Relaxed structures: Fm-3m Al(110) on Pnma NdGaO3(001)

4 cells of Al(110) on 1 of NdGaO3(001), with [1-10] along [100]; the film is strained by −2.2% and −3.1% in the plane and +3.0% along its normal. The learned potential PET-MAD placed the film on the substrate, for up to three pairs of terminations. DFT then relaxed up to 6 Å on each side of the interface, with the rest of the substrate held and the rest of the film rigid, and the same atoms of each slab alone.

The strained slab of Fm-3m Al(110) alone (Al36), relaxed in r2SCAN+rVV10:
36
Lattice="5.5025 0 0 0 7.7085 0 0 0 25.6" pbc="T T F"
Al 1.021 -0.001 7.157
Al 3.772 -0.001 7.157
Al 1.021 3.853 7.157
Al 3.772 3.853 7.157
Al 2.396 1.926 8.481
Al 5.147 1.926 8.481
Al 2.396 5.781 8.481
Al 5.147 5.781 8.481
Al 1.02 -0.001 9.937
Al 3.771 -0.001 9.937
Al 1.02 3.854 9.937
Al 3.771 3.854 9.937
Al 2.396 1.926 11.35
Al 5.147 1.926 11.35
Al 2.396 5.781 11.35
Al 5.147 5.781 11.35
Al 1.019 -0.001 12.798
Al 3.771 -0.001 12.798
Al 1.019 3.854 12.798
Al 3.771 3.854 12.798
Al 2.397 1.925 14.264
Al 5.148 1.925 14.264
Al 2.397 5.78 14.264
Al 5.148 5.78 14.264
Al 1.022 0 15.687
Al 3.773 0 15.687
Al 1.022 3.854 15.687
Al 3.773 3.854 15.687
Al 2.399 1.926 17.162
Al 5.15 1.926 17.162
Al 2.399 5.78 17.162
Al 5.15 5.78 17.162
Al 1.023 0 18.559
Al 3.774 0 18.559
Al 1.023 3.854 18.559
Al 3.774 3.854 18.559

The interface (Al36Ga14Nd14O42), relaxed in r2SCAN+rVV10:
106
Lattice="5.5025 0 0 0 7.7085 0 0 0 44.8" pbc="T T F"
O 3.449 0.151 6.524
O 1.671 3.879 6.539
O 0.166 6.019 7.218
Ga 5.07 0.04 7.483
Nd 2.657 2.074 7.588
Ga 0.163 4.015 7.576
Nd 2.57 5.934 7.554
O 0.077 1.833 7.697
O 4.004 4.089 8.411
O 4.171 7.469 9.117
O 1.181 4.035 9.244
O 1.39 7.52 9.153
O 2.804 1.987 10.015
Nd 0.1 1.84 10.275
Nd 5.409 5.813 10.322
Ga 2.779 0.016 10.424
Ga 2.717 3.843 10.475
O 2.833 5.734 10.731
O 4.379 3.582 11.512
O 4.317 0.293 11.651
O 1.591 0.33 12.001
O 1.591 3.524 12.001
O 0.095 5.781 12.714
Ga 0 0 13.147
Nd 2.995 1.927 13.091
Ga 0 3.854 13.147
Nd 2.507 5.781 13.203
O 5.408 1.927 13.581
O 3.911 4.184 14.293
O 3.911 7.379 14.293
O 1.16 4.184 14.713
O 1.16 7.379 14.713
O 2.657 1.927 15.425
Nd 5.259 5.781 15.802
Ga 2.751 0 15.859
Nd 0.244 1.927 15.915
Ga 2.751 3.854 15.859
O 2.846 5.781 16.292
O 4.343 0.33 17.004
O 4.343 3.524 17.004
O 1.591 0.33 17.424
O 1.591 3.524 17.424
O 0.095 5.781 18.136
Nd 2.995 1.927 18.514
Ga 0 0 18.57
Ga 0 3.854 18.57
Nd 2.507 5.781 18.626
O 5.408 1.927 19.004
O 3.896 4.168 19.665
O 3.927 7.393 19.729
O 1.148 4.145 20.132
O 1.157 7.383 20.116
O 2.674 1.912 20.91
Ga 2.766 3.845 21.22
Nd 5.269 5.758 21.223
Ga 2.727 7.701 21.24
Nd 0.212 1.943 21.423
O 2.811 5.781 21.58
O 4.345 3.651 22.348
O 4.237 0.177 22.558
O 1.555 0.296 22.81
O 1.633 3.599 22.83
O 0.171 5.763 23.575
Nd 3.002 1.976 23.845
Nd 2.618 5.76 23.845
Ga 0.068 0.02 24.04
O 5.364 1.962 24.09
Ga 0.078 3.875 24.145
O 3.78 4.058 24.975
O 2.753 7.706 25.409
Al 1.218 7.7 26.541
Al 1.134 3.946 26.678
Al 3.885 3.953 26.737
Al 4.025 7.699 26.708
Al 5.275 1.97 28.021
Al 2.518 1.998 28.059
Al 2.51 5.811 28.146
Al 5.275 5.819 28.137
Al 1.145 0.067 29.538
Al 3.892 0.068 29.563
Al 1.138 3.872 29.567
Al 3.894 3.874 29.6
Al 2.519 1.953 31.022
Al 5.274 1.958 31.017
Al 2.517 5.842 31.01
Al 5.273 5.836 31.009
Al 1.157 0.043 32.48
Al 3.908 0.043 32.48
Al 1.157 3.897 32.48
Al 3.908 3.897 32.48
Al 2.534 1.969 33.946
Al 5.285 1.969 33.946
Al 2.534 5.823 33.946
Al 5.285 5.823 33.946
Al 1.159 0.044 35.368
Al 3.91 0.044 35.368
Al 1.159 3.898 35.368
Al 3.91 3.898 35.368
Al 2.536 1.97 36.844
Al 5.287 1.97 36.844
Al 2.536 5.824 36.844
Al 5.287 5.824 36.844
Al 1.16 0.043 38.24
Al 3.912 0.043 38.24
Al 1.16 3.897 38.24
Al 3.912 3.897 38.24
